Relaxed structures from a DFT study of interstitial O at the 30° Shockley partial in Si (Fd-3m)

They can include metastable forms and reference structures, such as a clean host or a free molecule. Learned potentials proposed many of the starting structures, and made any amorphous part.

The defect in the dipole's cell (OSi576), relaxed in r2SCAN:
577
Lattice="20.5541 -18.8822 0.9265 19.5229 18.8822 -0.7957 0 0 15.3992" pbc="T T T"
Si 11.991 9.035 -0.322
Si 27.569 9.819 -0.265
Si 16.5 5.891 -0.151
Si 25.384 6.665 -0.176
Si 25.364 9.014 -0.184
Si 14.233 9.812 -0.201
Si 14.256 12.179 -0.18
Si 16.55 3.535 -0.086
Si 23.226 3.527 -0.073
Si 23.174 5.88 -0.126
Si 18.726 6.668 -0.123
Si 18.709 9.025 -0.137
Si 20.933 9.805 -0.133
Si 20.944 12.162 -0.103
Si 23.163 12.947 -0.13
Si 16.504 12.954 -0.114
Si 23.203 15.303 -0.062
Si 21.017 2.74 -0.048
Si 16.596 15.312 -0.022
Si 18.83 16.108 -0.005
Si 12.379 -0.41 0.139
Si 18.909 -0.397 0.081
Si 14.55 0.392 0.066
Si 21.114 0.387 0.06
Si 12.419 -2.778 0.264
Si 25.703 -2.748 0.271
Si 28.077 -6.66 0.399
Si 10.288 -6.037 0.435
Si 10.284 -3.728 0.435
Si 30.316 -3.449 0.424
Si 30.314 -5.836 0.501
Si 8.049 -6.731 0.555
Si 5.885 -2.775 0.673
Si 32.598 -2.703 0.819
Si 5.959 -0.393 0.851
Si 3.796 0.41 0.944
Si 39.575 -0.406 1.076
Si 37.39 0.404 1.133
Si 4.069 2.765 1.164
Si 6.336 3.531 1.243
Si 32.833 -0.363 1.279
Si 6.378 5.896 1.318
Si 33.118 3.623 1.446
Si 33.133 5.957 1.487
Si 8.627 6.651 1.516
Si 28.703 6.708 1.607
Si 28.689 9.048 1.631
Si 10.874 9.844 1.576
Si 9.19 -0.625 1.716
Si 10.951 2.696 1.679
Si 30.911 2.875 1.654
Si 13.136 5.884 1.678
Si 26.507 5.889 1.736
Si 15.357 9.033 1.738
Si 13.174 3.52 1.76
Si 26.552 3.536 1.785
Si 19.843 5.881 1.81
Si 15.367 6.671 1.758
Si 22.061 6.662 1.8
Si 22.04 9.014 1.787
Si 17.591 9.81 1.785
Si 24.257 9.795 1.75
Si 24.258 12.144 1.776
Si 17.608 12.17 1.815
Si 19.841 12.952 1.831
Si 28.835 -0.378 1.941
Si 24.476 0.389 1.937
Si 17.678 2.746 1.861
Si 24.35 2.743 1.851
Si 19.895 3.527 1.866
Si 19.905 15.309 1.911
Si 22.128 16.106 1.889
Si 15.592 -0.398 2.04
Si 22.268 -0.4 1.976
Si 11.248 0.37 2.036
Si 17.797 0.393 2.002
Si 17.977 -16.109 2.102
Si 20.201 -15.315 2.082
Si 20.157 -3.535 2.116
Si 15.715 -2.752 2.126
Si 22.37 -2.752 2.125
Si 20.243 -12.958 2.152
Si 15.823 -12.153 2.208
Si 22.472 -12.176 2.168
Si 15.819 -9.806 2.232
Si 22.484 -9.817 2.196
Si 18.034 -9.024 2.193
Si 24.716 -9.039 2.243
Si 18.007 -6.672 2.18
Si 24.701 -6.677 2.22
Si 13.566 -5.906 2.242
Si 20.223 -5.889 2.17
Si 13.52 -3.553 2.191
Si 26.894 -3.526 2.212
Si 11.386 -9.068 2.349
Si 26.932 -5.889 2.298
Si 9.174 -2.885 2.327
Si 29.125 -2.706 2.29
Si 30.897 0.615 2.264
Si 29.199 -9.849 2.4
Si 11.372 -6.729 2.371
Si 31.447 -6.655 2.46
Si 6.946 -5.961 2.5
Si 6.969 -3.622 2.546
Si 33.697 -5.898 2.66
Si 33.738 -3.531 2.736
Si 7.263 0.366 2.698
Si 36.016 -2.769 2.816
Si 2.73 -0.407 2.864
Si 0.542 0.401 2.919
Si 36.298 -0.415 3.04
Si 34.131 0.384 3.136
Si 7.482 2.707 3.15
Si 34.204 2.766 3.313
Si 32.025 6.721 3.43
Si 9.75 3.436 3.535
Si 29.794 3.714 3.546
Si 9.754 5.828 3.475
Si 29.788 6.022 3.546
Si 11.992 9.034 3.531
Si 11.989 6.653 3.576
Si 14.23 9.82 3.65
Si 27.584 9.803 3.585
Si 14.317 2.739 3.727
Si 27.655 2.765 3.714
Si 16.495 5.886 3.699
Si 23.183 5.881 3.722
Si 18.722 6.665 3.727
Si 25.395 6.669 3.67
Si 18.709 9.022 3.71
Si 25.37 9.019 3.664
Si 20.934 9.804 3.715
Si 14.251 12.191 3.676
Si 20.95 12.161 3.743
Si 23.173 12.947 3.716
Si 16.496 12.958 3.742
Si 27.698 0.398 3.838
Si 21.024 2.743 3.799
Si 16.543 3.528 3.766
Si 23.234 3.527 3.773
Si 16.548 15.318 3.819
Si 23.234 15.305 3.779
Si 18.793 16.108 3.841
Si 18.95 -0.393 3.917
Si 25.523 -0.399 3.91
Si 14.436 0.389 3.948
Si 21.155 0.391 3.896
Si 21.284 -16.113 3.999
Si 16.888 -15.312 4.048
Si 23.525 -15.32 4.023
Si 19.034 -2.748 4.024
Si 12.225 -0.427 4.046
Si 16.918 -12.956 4.113
Si 23.578 -12.961 4.096
Si 19.137 -12.171 4.086
Si 19.142 -9.814 4.114
Si 21.365 -9.033 4.117
Si 21.342 -6.676 4.102
Si 16.894 -5.891 4.105
Si 23.568 -5.898 4.129
Si 16.831 -3.539 4.051
Si 23.516 -3.542 4.062
Si 12.412 -2.774 4.122
Si 25.74 -2.747 4.1
Si 25.82 -12.186 4.16
Si 12.505 -9.832 4.248
Si 25.842 -9.818 4.181
Si 14.709 -9.028 4.166
Si 14.686 -6.679 4.156
Si 28.088 -6.658 4.248
Si 28.082 -9.038 4.297
Si 10.243 -5.916 4.293
Si 30.328 -5.838 4.347
Si 10.225 -3.555 4.3
Si 30.341 -3.45 4.285
Si 8.047 -6.732 4.408
Si 5.933 -2.794 4.513
Si 6.143 -0.431 4.637
Si 32.63 -2.733 4.667
Si 3.938 0.392 4.745
Si 30.938 0.609 4.721
Si 32.99 -0.403 5.034
Si 39.5 -0.406 4.959
Si 37.306 0.397 5.026
Si 4.091 2.757 5.002
Si 6.352 3.521 5.076
Si 6.388 5.889 5.159
Si 33.135 3.611 5.258
Si 33.139 5.949 5.327
Si 30.935 2.861 5.377
Si 8.633 6.649 5.362
Si 10.874 9.846 5.428
Si 10.924 2.682 5.544
Si 13.127 5.873 5.532
Si 28.698 6.714 5.511
Si 28.688 9.052 5.508
Si 13.159 3.505 5.615
Si 26.541 3.543 5.638
Si 26.5 5.895 5.595
Si 15.362 6.664 5.608
Si 22.063 6.662 5.646
Si 15.357 9.027 5.583
Si 22.04 9.014 5.636
Si 17.592 9.805 5.631
Si 24.256 9.793 5.6
Si 24.253 12.141 5.63
Si 28.986 -0.359 5.694
Si 17.683 2.748 5.708
Si 24.342 2.745 5.708
Si 19.899 3.529 5.714
Si 19.845 5.882 5.658
Si 17.615 12.164 5.658
Si 19.848 12.95 5.674
Si 19.92 15.308 5.732
Si 22.143 16.107 5.717
Si 15.629 -0.398 5.845
Si 17.824 0.395 5.823
Si 24.437 0.392 5.828
Si 20.187 -15.317 5.937
Si 22.239 -0.401 5.851
Si 17.959 -16.115 5.958
Si 20.236 -12.96 6.004
Si 22.466 -12.173 6.02
Si 22.483 -9.814 6.046
Si 18.032 -9.026 6.043
Si 18.004 -6.674 6.031
Si 20.218 -5.892 6.018
Si 13.527 -3.555 6.041
Si 20.151 -3.538 5.956
Si 15.721 -2.752 5.969
Si 22.361 -2.755 5.954
Si 11.09 0.35 5.987
Si 15.825 -12.154 6.051
Si 15.818 -9.806 6.08
Si 24.717 -9.034 6.093
Si 24.707 -6.671 6.068
Si 13.571 -5.908 6.086
Si 26.942 -5.879 6.142
Si 26.911 -3.511 6.059
Si 29.155 -2.691 6.138
Si 29.201 -9.85 6.249
Si 11.384 -9.066 6.176
Si 11.375 -6.731 6.173
Si 31.444 -6.653 6.316
Si 9.147 -2.875 6.307
Si 6.939 -5.964 6.356
Si 6.95 -3.626 6.427
Si 33.69 -5.893 6.525
Si 33.726 -3.524 6.621
Si 35.998 -2.762 6.682
Si 2.791 -0.405 6.654
Si 0.6 0.401 6.718
Si 7.097 0.394 6.652
Si 36.161 -0.397 6.938
Si 9.145 -0.622 6.962
Si 33.95 0.42 7.049
Si 7.452 2.725 7.021
Si 34.161 2.783 7.17
Si 9.747 5.833 7.33
Si 32.027 6.718 7.272
Si 9.735 3.445 7.392
Si 29.854 3.531 7.388
Si 29.832 5.894 7.391
Si 11.985 6.653 7.427
Si 11.993 9.033 7.379
Si 27.569 9.818 7.438
Si 16.5 5.891 7.548
Si 25.384 6.666 7.525
Si 25.364 9.015 7.517
Si 14.235 9.812 7.497
Si 14.261 12.18 7.522
Si 27.843 0.417 7.633
Si 14.331 2.74 7.574
Si 27.658 2.761 7.556
Si 16.55 3.535 7.614
Si 23.226 3.528 7.627
Si 23.173 5.88 7.575
Si 18.726 6.669 7.576
Si 18.709 9.026 7.562
Si 20.933 9.805 7.566
Si 20.944 12.162 7.595
Si 23.164 12.947 7.568
Si 16.509 12.954 7.583
Si 16.614 15.313 7.633
Si 23.202 15.303 7.634
Si 25.625 -0.396 7.726
Si 21.017 2.741 7.652
Si 18.843 16.108 7.669
Si 21.298 -16.113 7.837
Si 12.379 -0.409 7.839
Si 18.909 -0.397 7.779
Si 14.55 0.392 7.766
Si 21.114 0.387 7.758
Si 16.864 -15.316 7.9
Si 23.537 -15.323 7.86
Si 23.583 -12.964 7.938
Si 19.129 -12.175 7.937
Si 21.339 -6.679 7.948
Si 16.83 -3.537 7.902
Si 23.482 -3.542 7.89
Si 25.692 -2.75 7.911
Si 19.036 -2.75 7.874
Si 16.907 -12.959 7.964
Si 25.825 -12.193 8.003
Si 19.138 -9.818 7.963
Si 25.841 -9.825 8.028
Si 14.703 -9.033 8.015
Si 21.361 -9.036 7.966
Si 14.677 -6.683 8.008
Si 16.886 -5.891 7.956
Si 23.562 -5.899 7.971
Si 12.42 -2.777 7.966
Si 12.49 -9.819 8.094
Si 28.08 -9.041 8.145
Si 28.08 -6.661 8.098
Si 10.287 -6.036 8.137
Si 10.284 -3.728 8.138
Si 30.318 -5.835 8.201
Si 30.321 -3.445 8.16
Si 8.049 -6.732 8.257
Si 5.885 -2.775 8.371
Si 5.959 -0.393 8.549
Si 32.612 -2.713 8.566
Si 3.796 0.409 8.64
Si 39.571 -0.406 8.762
Si 37.384 0.405 8.813
Si 4.069 2.764 8.862
Si 6.337 3.531 8.942
Si 32.838 -0.371 8.997
Si 6.378 5.896 9.017
Si 33.108 3.614 9.129
Si 33.127 5.95 9.178
Si 8.628 6.652 9.216
Si 28.704 6.706 9.314
Si 28.689 9.046 9.334
Si 10.879 9.851 9.276
Si 9.189 -0.625 9.417
Si 10.951 2.697 9.379
Si 30.908 2.845 9.36
Si 13.137 5.884 9.379
Si 26.506 5.89 9.439
Si 15.359 9.033 9.437
Si 13.174 3.52 9.461
Si 26.55 3.538 9.49
Si 19.843 5.881 9.51
Si 15.368 6.671 9.458
Si 22.061 6.662 9.501
Si 22.039 9.015 9.488
Si 17.592 9.812 9.484
Si 24.256 9.796 9.451
Si 24.257 12.145 9.476
Si 17.613 12.172 9.513
Si 19.844 12.954 9.529
Si 28.814 -0.389 9.643
Si 24.473 0.389 9.637
Si 17.678 2.746 9.561
Si 24.349 2.742 9.552
Si 19.896 3.527 9.567
Si 19.903 15.311 9.6
Si 22.126 16.106 9.584
Si 15.594 -0.398 9.74
Si 22.267 -0.401 9.674
Si 11.248 0.37 9.736
Si 17.798 0.393 9.702
Si 17.976 -16.109 9.792
Si 20.199 -15.318 9.776
Si 20.24 -12.962 9.849
Si 20.16 -3.536 9.808
Si 15.719 -2.752 9.826
Si 22.373 -2.754 9.809
Si 15.819 -12.158 9.904
Si 22.467 -12.183 9.865
Si 15.817 -9.81 9.929
Si 22.475 -9.825 9.894
Si 24.704 -9.052 9.939
Si 18.032 -9.027 9.891
Si 18.007 -6.674 9.878
Si 24.679 -6.694 9.914
Si 13.567 -5.906 9.943
Si 20.222 -5.891 9.866
Si 13.523 -3.553 9.892
Si 26.78 -3.554 9.866
Si 28.963 -2.739 9.926
Si 11.386 -9.068 10.05
Si 26.903 -5.91 9.985
Si 9.172 -2.884 10.028
Si 30.895 0.577 9.979
Si 29.201 -9.846 10.099
Si 11.373 -6.73 10.072
Si 31.451 -6.646 10.16
Si 6.945 -5.96 10.201
Si 6.965 -3.62 10.247
Si 33.715 -5.898 10.37
Si 33.877 -3.538 10.41
Si 7.261 0.366 10.398
Si 36.111 -2.762 10.491
Si 2.727 -0.406 10.559
Si 0.538 0.399 10.611
Si 36.323 -0.402 10.733
Si 34.174 0.442 10.807
Si 7.481 2.707 10.85
Si 34.223 2.806 10.996
Si 32.027 6.714 11.127
Si 9.749 3.437 11.235
Si 9.754 5.829 11.175
Si 29.793 6.007 11.249
Si 11.994 9.037 11.23
Si 29.802 3.694 11.253
Si 11.988 6.655 11.276
Si 27.583 9.804 11.286
Si 14.317 2.739 11.427
Si 27.656 2.763 11.417
Si 16.495 5.886 11.399
Si 23.183 5.88 11.423
Si 18.722 6.666 11.427
Si 25.395 6.669 11.372
Si 18.708 9.024 11.411
Si 25.369 9.019 11.365
Si 14.234 9.816 11.352
Si 20.933 9.807 11.416
Si 14.262 12.185 11.38
Si 20.949 12.164 11.443
Si 23.172 12.949 11.417
Si 16.505 12.959 11.443
Si 27.697 0.397 11.545
Si 21.025 2.742 11.5
Si 16.543 3.528 11.466
Si 23.234 3.526 11.475
Si 16.579 15.319 11.525
Si 23.224 15.307 11.481
Si 18.813 16.109 11.545
Si 18.951 -0.395 11.617
Si 25.52 -0.401 11.611
Si 14.437 0.388 11.648
Si 21.156 0.389 11.597
Si 21.28 -16.116 11.696
Si 16.906 -15.295 11.741
Si 23.521 -15.325 11.721
Si 19.044 -2.749 11.724
Si 12.226 -0.428 11.746
Si 23.571 -12.968 11.794
Si 16.925 -12.945 11.811
Si 19.142 -12.165 11.784
Si 19.142 -9.811 11.813
Si 21.364 -9.033 11.817
Si 21.338 -6.678 11.801
Si 16.896 -5.892 11.804
Si 23.561 -5.901 11.828
Si 16.839 -3.539 11.751
Si 23.49 -3.544 11.76
Si 12.413 -2.774 11.822
Si 25.702 -2.751 11.793
Si 25.811 -12.198 11.859
Si 12.506 -9.837 11.946
Si 25.824 -9.836 11.879
Si 14.71 -9.03 11.864
Si 14.688 -6.681 11.855
Si 28.039 -6.695 11.943
Si 29.976 -3.543 11.933
Si 28.059 -9.063 11.995
Si 10.244 -5.917 11.993
Si 30.268 -5.891 12.035
Si 10.225 -3.556 12
O 31.404 -2.752 12.003
Si 8.047 -6.731 12.108
Si 5.925 -2.793 12.214
Si 6.139 -0.431 12.336
Si 32.99 -2.599 12.371
Si 3.933 0.392 12.445
Si 30.98 0.549 12.432
Si 39.509 -0.404 12.659
Si 37.321 0.406 12.725
Si 4.088 2.756 12.702
Si 33.127 -0.287 12.76
Si 6.35 3.52 12.776
Si 6.386 5.888 12.859
Si 33.142 3.608 12.958
Si 33.14 5.946 13.027
Si 30.949 2.82 13.074
Si 8.631 6.649 13.061
Si 10.873 9.852 13.125
Si 10.923 2.683 13.244
Si 13.127 5.873 13.232
Si 28.7 6.712 13.208
Si 28.689 9.05 13.205
Si 13.158 3.505 13.314
Si 26.544 3.54 13.34
Si 26.501 5.893 13.295
Si 15.362 6.663 13.308
Si 22.063 6.662 13.346
Si 15.357 9.026 13.286
Si 22.039 9.014 13.336
Si 17.592 9.806 13.333
Si 24.255 9.794 13.3
Si 24.252 12.142 13.33
Si 28.991 -0.387 13.388
Si 17.683 2.747 13.408
Si 24.344 2.742 13.409
Si 19.899 3.528 13.413
Si 19.845 5.882 13.357
Si 17.617 12.166 13.362
Si 19.848 12.952 13.378
Si 19.912 15.309 13.449
Si 22.137 16.107 13.426
Si 15.629 -0.399 13.545
Si 17.825 0.394 13.523
Si 24.438 0.388 13.532
Si 20.19 -15.315 13.636
Si 22.24 -0.402 13.554
Si 17.963 -16.106 13.657
Si 20.237 -12.959 13.704
Si 22.465 -12.176 13.72
Si 22.478 -9.818 13.747
Si 18.034 -9.025 13.744
Si 18.005 -6.673 13.733
Si 20.221 -5.891 13.721
Si 13.53 -3.556 13.74
Si 20.157 -3.537 13.664
Si 15.725 -2.753 13.668
Si 22.369 -2.755 13.67
Si 11.089 0.35 13.685
Si 15.827 -12.155 13.751
Si 15.819 -9.807 13.78
Si 24.709 -9.042 13.794
Si 24.691 -6.681 13.77
Si 13.572 -5.909 13.785
Si 26.92 -5.894 13.847
Si 26.814 -3.53 13.78
Si 29.198 -9.85 13.947
Si 11.386 -9.07 13.874
Si 11.377 -6.734 13.872
Si 29.02 -2.719 13.866
Si 31.432 -6.645 14.009
Si 9.145 -2.875 14.005
Si 6.938 -5.963 14.055
Si 6.947 -3.625 14.126
Si 33.691 -5.895 14.218
Si 33.81 -3.531 14.351
Si 36.053 -2.756 14.403
Si 2.79 -0.405 14.358
Si 0.599 0.401 14.425
Si 7.095 0.394 14.351
Si 36.193 -0.388 14.649
Si 9.144 -0.622 14.66
Si 7.451 2.725 14.721
Si 34.011 0.483 14.788
Si 34.186 2.829 14.885
Si 9.746 5.833 15.029
Si 32.03 6.714 14.973
Si 9.734 3.444 15.091
Si 29.861 3.528 15.073
Si 29.835 5.892 15.085
Si 11.984 6.654 15.126
Si 27.855 0.406 15.326
Si 14.33 2.739 15.272
Si 27.666 2.754 15.254
Si 25.633 -0.399 15.429
Si 21.296 -16.113 15.541
Si 16.886 -15.296 15.606
Si 23.535 -15.323 15.562
Si 23.583 -12.963 15.639
Si 19.138 -12.165 15.638
Si 16.83 -3.537 15.604
Si 23.49 -3.538 15.622
Si 19.036 -2.75 15.578
Si 16.918 -12.944 15.666
Si 25.824 -12.193 15.704
Si 19.143 -9.811 15.665
Si 25.841 -9.825 15.728
Si 14.704 -9.034 15.716
Si 21.365 -9.031 15.669
Si 14.677 -6.684 15.708
Si 21.343 -6.675 15.653
Si 16.886 -5.891 15.656
Si 23.566 -5.895 15.681
Si 12.491 -9.822 15.795
Si 28.079 -9.04 15.845
